Relaxed structures: R-3c Al2O3(01-12) on F-43m LiZnN(110)

2 cells of Al2O3(01-12) on 3 of LiZnN(110), with [2-1-10] along [001]; the film is strained by +2.3% and +0.8% in the plane and −0.9% along its normal. The learned potential PET-MAD placed the film on the substrate, for up to three pairs of terminations. DFT then relaxed up to 6 Å on each side of the interface, with the rest of the substrate held and the rest of the film rigid, and the same atoms of each slab alone.

The interface (40 Al, 39 Li, 39 N, 60 O and 39 Zn atoms), relaxed in r2SCAN+rVV10:
217
Lattice="0 4.8597 0 -10.309 0 0 0 0 51.84" pbc="T T F"
Li -6.876 0.002 6.738
Li -3.439 0.002 6.738
Li -0.003 0.002 6.738
N -8.588 3.62 7.096
N -5.152 3.62 7.096
N -1.715 3.62 7.096
Zn -6.872 2.649 7.253
Zn -3.436 2.649 7.253
Zn 0 2.649 7.253
N -6.872 1.208 8.719
N -3.436 1.208 8.719
N 0 1.208 8.719
Zn -8.592 4.84 8.694
Zn -5.156 4.84 8.694
Zn -1.72 4.84 8.694
Li -8.59 2.38 8.832
Li -5.154 2.38 8.832
Li -1.718 2.38 8.832
Li -6.873 0.005 10.451
Li -3.437 0.005 10.451
Li 0 0.005 10.451
Zn -6.872 2.446 10.491
Zn -3.436 2.446 10.491
Zn 0.001 2.446 10.491
N -8.59 3.646 10.481
N -5.154 3.646 10.481
N -1.717 3.646 10.481
Zn -8.591 0 12.178
Zn -5.154 0 12.178
Zn -1.718 0 12.178
N -6.873 1.215 12.178
N -3.436 1.215 12.178
N 0 1.215 12.178
Li -8.591 2.43 12.178
Li -5.154 2.43 12.178
Li -1.718 2.43 12.178
Li -6.873 0 13.896
Li -3.436 0 13.896
Li 0 0 13.896
Zn -6.873 2.43 13.896
Zn -3.436 2.43 13.896
Zn 0 2.43 13.896
N -8.591 3.645 13.896
N -5.154 3.645 13.896
N -1.718 3.645 13.896
Zn -8.591 0 15.614
Zn -5.154 0 15.614
Zn -1.718 0 15.614
N -6.873 1.215 15.614
N -3.436 1.215 15.614
N 0 1.215 15.614
Li -8.591 2.43 15.614
Li -5.154 2.43 15.614
Li -1.718 2.43 15.614
Li -6.873 0 17.332
Li -3.436 0 17.332
Li 0 0 17.332
Zn -6.873 2.43 17.332
Zn -3.436 2.43 17.332
Zn 0 2.43 17.332
N -8.591 3.645 17.332
N -5.154 3.645 17.332
N -1.718 3.645 17.332
Zn -8.591 0 19.05
Zn -5.154 0 19.05
Zn -1.718 0 19.05
N -6.873 1.215 19.05
N -3.436 1.215 19.05
N 0 1.215 19.05
Li -8.591 2.43 19.05
Li -5.154 2.43 19.05
Li -1.718 2.43 19.05
Li -6.873 0 20.768
Li -3.436 0 20.768
Li 0 0 20.768
Zn -6.873 2.43 20.768
Zn -3.436 2.43 20.768
Zn 0 2.43 20.768
N -8.591 3.645 20.768
N -5.154 3.645 20.768
N -1.718 3.645 20.768
Zn -8.591 0 22.487
Zn -5.154 0 22.487
Zn -1.718 0 22.487
N -6.873 1.215 22.487
N -3.436 1.215 22.487
N 0 1.215 22.487
Li -8.591 2.43 22.487
Li -5.154 2.43 22.487
Li -1.718 2.43 22.487
Zn -0.039 2.492 24.137
Li -3.357 0.004 24.16
Li -0.074 0.06 24.237
Zn -6.864 2.438 24.196
Zn -3.471 2.406 24.181
N -5.144 3.604 24.192
N -8.622 3.672 24.194
N -1.731 3.654 24.188
Li -6.789 0.013 24.316
Li -8.655 2.403 25.722
N -3.455 1.109 25.833
Li -1.747 2.489 25.806
Zn -8.633 0.039 25.896
N -7.028 1.234 25.888
N -0.037 1.375 26.001
Li -5.249 1.966 25.984
Zn -4.721 4.37 26.017
Zn -1.734 0.11 26.148
Zn -0.021 3.047 27.354
Li -6.66 4.839 27.417
Zn -3.332 2.294 27.48
Zn -7.163 2.462 27.481
N -5.244 3.135 27.612
N -1.892 3.652 27.639
N -8.518 3.898 27.698
Li -9.833 0.559 27.98
Li -4.605 4.684 28.567
O -6.117 0.64 29.184
O -3.418 1.246 29.189
O -8.653 1.447 29.347
O -0.748 0.613 29.393
Al -2.31 4.546 29.364
Al -5.222 2.271 29.465
Al -7.916 4.625 29.574
Al -0.013 2.155 29.935
O -4.079 3.666 30.134
O -6.697 3.198 30.218
O -1.5 3.119 30.345
O -9.287 3.663 30.41
Al -2.975 2.109 30.965
Al -8.036 2.177 31.041
Al -5.558 4.675 30.975
Al -0.392 4.658 31.113
O -4.775 1.477 31.326
O -7.333 0.502 31.391
O -2.168 0.493 31.418
O -9.89 1.427 31.53
O -8.152 2.937 32.73
O -3.045 2.921 32.687
O -5.597 3.887 32.677
O -0.451 3.869 32.759
Al -4.835 2.203 33.053
Al -7.411 4.624 33.086
Al -2.294 4.607 33.081
Al -9.998 2.201 33.151
O -8.848 0.705 33.811
O -3.717 0.708 33.773
O -1.131 1.25 33.808
O -6.276 1.251 33.77
Al -7.725 2.198 34.474
Al -2.57 2.198 34.474
Al -10.302 4.622 34.472
Al -5.148 4.622 34.472
O -9.547 2.935 34.832
O -4.392 2.935 34.832
O -6.968 3.884 34.83
O -1.814 3.884 34.83
O -5.242 0.506 36.168
O -0.087 0.506 36.168
O -7.816 1.454 36.168
O -2.662 1.454 36.168
Al -9.638 2.192 36.527
Al -4.483 2.192 36.527
Al -7.058 4.628 36.526
Al -1.904 4.628 36.526
O -5.926 3.138 37.22
O -0.771 3.138 37.22
O -8.505 3.681 37.219
O -3.35 3.681 37.219
Al -7.37 2.192 37.913
Al -2.215 2.192 37.913
Al -9.947 4.628 37.914
Al -4.792 4.628 37.914
O -6.614 0.505 38.272
O -1.46 0.505 38.272
O -9.19 1.454 38.271
O -4.036 1.454 38.271
O -7.464 2.936 39.609
O -2.309 2.936 39.609
O -10.038 3.884 39.609
O -4.884 3.884 39.609
Al -9.28 2.198 39.967
Al -4.126 2.198 39.967
Al -6.705 4.622 39.968
Al -1.551 4.622 39.968
O -8.148 0.709 40.66
O -2.993 0.709 40.66
O -5.572 1.251 40.66
O -0.418 1.251 40.66
Al -7.014 2.196 41.349
Al -1.859 2.196 41.349
Al -9.591 4.623 41.349
Al -4.436 4.623 41.349
O -8.836 2.944 41.743
O -3.681 2.944 41.743
O -6.258 3.875 41.742
O -1.104 3.875 41.742
O -9.648 0.516 43
O -4.493 0.516 43
O -7.069 1.444 43
O -1.915 1.444 43
Al -8.927 2.214 43.464
Al -3.773 2.214 43.464
Al -6.35 4.606 43.464
Al -1.195 4.606 43.464
O -5.212 3.151 44.232
O -0.057 3.151 44.232
O -7.789 3.668 44.231
O -2.635 3.668 44.231
Al -6.681 2.047 44.709
Al -1.527 2.047 44.709
Al -9.259 4.773 44.709
Al -4.104 4.773 44.709
O -5.782 0.556 45.114
O -0.628 0.556 45.114
O -8.36 1.404 45.114
O -3.205 1.404 45.114

The strained slab of R-3c Al2O3(01-12) alone (40 Al and 60 O atoms), relaxed in r2SCAN+rVV10:
100
Lattice="0 4.8597 0 -10.309 0 0 0 0 28.8" pbc="T T F"
O -6.076 0.557 6.514
O -0.921 0.556 6.513
O -8.653 1.404 6.513
O -3.498 1.403 6.513
Al -5.178 2.048 6.915
Al -0.024 2.048 6.915
Al -7.755 4.772 6.915
Al -2.601 4.772 6.915
O -6.648 3.151 7.398
O -1.494 3.151 7.397
O -9.226 3.668 7.397
O -4.071 3.668 7.398
Al -8.09 2.212 8.16
Al -2.936 2.212 8.16
Al -5.513 4.608 8.159
Al -0.358 4.608 8.159
O -7.371 0.514 8.625
O -2.217 0.514 8.625
O -9.949 1.446 8.625
O -4.794 1.446 8.625
O -8.18 2.944 9.877
O -3.026 2.944 9.877
O -5.602 3.877 9.876
O -0.448 3.877 9.877
Al -10.003 2.196 10.279
Al -4.849 2.196 10.279
Al -7.426 4.624 10.278
Al -2.272 4.624 10.278
O -8.865 0.712 10.975
O -3.711 0.712 10.975
O -6.288 1.249 10.975
O -1.134 1.249 10.975
Al -7.728 2.199 11.647
Al -2.574 2.199 11.647
Al -10.306 4.622 11.646
Al -5.151 4.622 11.646
O -9.55 2.936 12.005
O -4.396 2.936 12.005
O -6.972 3.884 12.004
O -1.817 3.884 12.004
O -5.245 0.507 13.342
O -0.091 0.507 13.342
O -7.82 1.454 13.342
O -2.665 1.454 13.342
Al -9.641 2.192 13.701
Al -4.487 2.192 13.701
Al -7.062 4.628 13.7
Al -1.907 4.628 13.7
O -5.929 3.139 14.393
O -0.775 3.139 14.393
O -8.508 3.682 14.392
O -3.354 3.682 14.392
Al -7.373 2.192 15.086
Al -2.219 2.192 15.086
Al -9.95 4.629 15.088
Al -4.796 4.629 15.088
O -6.618 0.506 15.446
O -1.464 0.506 15.446
O -9.194 1.454 15.445
O -4.04 1.454 15.445
O -7.467 2.937 16.782
O -2.313 2.937 16.782
O -10.042 3.884 16.782
O -4.887 3.884 16.782
Al -9.284 2.198 17.14
Al -4.13 2.198 17.14
Al -6.709 4.622 17.141
Al -1.554 4.622 17.141
O -8.151 0.709 17.834
O -2.997 0.709 17.834
O -5.576 1.252 17.833
O -0.422 1.252 17.833
Al -7.018 2.197 18.523
Al -1.863 2.197 18.523
Al -9.595 4.624 18.523
Al -4.44 4.624 18.523
O -8.839 2.945 18.916
O -3.685 2.945 18.916
O -6.262 3.876 18.916
O -1.108 3.876 18.916
O -9.651 0.517 20.174
O -4.497 0.517 20.174
O -7.073 1.445 20.174
O -1.919 1.445 20.174
Al -8.931 2.214 20.637
Al -3.776 2.214 20.637
Al -6.354 4.607 20.637
Al -1.199 4.607 20.637
O -5.215 3.152 21.406
O -0.061 3.152 21.406
O -7.793 3.669 21.405
O -2.638 3.669 21.405
Al -6.685 2.047 21.883
Al -1.53 2.047 21.883
Al -9.263 4.773 21.883
Al -4.108 4.773 21.883
O -5.786 0.556 22.288
O -0.632 0.556 22.288
O -8.364 1.405 22.287
O -3.209 1.405 22.287
